Relaxed point defects in HfTiO4 (P21212)

Each is one defect in a periodic cell, named by the atoms that it adds and removes. Nearby atoms may have rearranged, and its site needn't be the most stable one. Unless it was free, the lattice is the bulk crystal's, which may come from another functional.

One O vacancy (Hf16O63Ti16, net moment 2 μB), relaxed in r2SCAN:
95
Lattice="-9.4136 0 5.6351 -18.8273 0 0 0 -10.1652 -5.6351" pbc="T T T"
Hf -18.829 -10.164 -5.194
Hf -14.141 -10.151 -5.168
Hf -4.695 -10.162 -5.196
O -20.007 -9.326 -3.585
O -15.235 -9.289 -3.519
O -10.524 -9.273 -3.543
O -5.815 -9.267 -3.531
Ti -18.942 -7.77 -3.152
Ti -14.135 -7.641 -3.212
Ti -9.406 -7.618 -3.228
Ti -4.724 -7.631 -3.218
Ti -11.795 -5.08 -2.452
Ti -11.761 -10.158 -2.413
Ti -7.05 -5.075 -2.407
Ti -2.34 -5.082 -2.4
Ti -16.303 -5.01 -2.25
O -22.3 -8.512 -2.115
O -17.565 -8.549 -2.096
O -12.857 -8.526 -2.104
O -8.174 -8.507 -2.114
O -15.328 -6.755 -2.085
O -20.087 -6.714 -2.093
O -10.647 -6.715 -2.107
O -5.958 -6.73 -2.1
O -20.129 -9.326 -0.864
O -17.531 -5.922 -0.921
O -10.745 -4.218 -0.884
O -15.442 -9.357 -0.827
O -24.855 -9.338 -0.831
O -10.72 -9.34 -0.844
O -22.219 -5.902 -0.822
O -12.778 -5.884 -0.824
O -8.101 -5.898 -0.786
O -20.143 -4.271 -0.834
O -6.031 -4.264 -0.835
O -15.38 -4.196 -0.759
Hf -16.467 -7.638 -0.462
Hf -11.754 -7.623 -0.456
Hf -11.797 -2.509 -0.46
Hf -2.344 -2.542 -0.467
Hf -21.19 -7.622 -0.446
Hf -7.085 -7.63 -0.439
Hf -7.074 -2.556 -0.433
Hf -16.494 -2.503 -0.436
Hf -18.816 -5.092 0.435
Hf -9.519 -5.048 0.358
Hf -9.422 -0.001 0.446
Hf -23.543 -5.082 0.45
Hf -14.076 -5.098 0.501
O -22.518 -8.433 0.818
O -17.794 -8.442 0.824
O -13.096 -8.424 0.818
O -19.857 -6.803 0.823
O -15.166 -6.795 0.832
O -10.427 -6.79 0.841
O -22.498 -3.355 0.808
O -17.782 -3.378 0.835
O -13.067 -3.358 0.841
O -19.839 -1.74 0.81
O -15.151 -1.721 0.844
O -10.427 -1.745 0.794
O -5.745 -1.711 0.819
O -27.21 -8.447 0.858
O -24.632 -6.773 0.868
O -8.353 -3.448 0.858
O -22.424 -5.972 2.098
O -17.713 -5.973 2.102
O -13.007 -5.981 2.126
O -10.477 -4.251 2.107
O -24.601 -4.154 2.093
O -19.941 -4.195 2.084
O -15.224 -4.193 2.129
O -22.436 -0.889 2.095
O -17.721 -0.906 2.103
O -13.008 -0.891 2.107
O -8.291 -0.898 2.094
Ti -23.543 -2.543 2.388
Ti -18.841 -2.549 2.406
Ti -14.115 -2.524 2.423
Ti -9.376 -2.547 2.428
Ti -21.223 -0.016 3.225
Ti -16.486 -0.014 3.229
Ti -7.048 -0.003 3.214
O -22.292 -3.422 3.509
O -17.599 -3.441 3.536
O -12.865 -3.434 3.517
O -15.362 -1.665 3.539
O -10.652 -1.653 3.513
O -24.78 -1.635 3.524
O -20.09 -1.645 3.505
O -27.008 -3.395 3.555
O -26.913 -0.787 4.798
O -22.227 -0.796 4.806
O -17.513 -0.837 4.806
O -12.789 -0.818 4.803
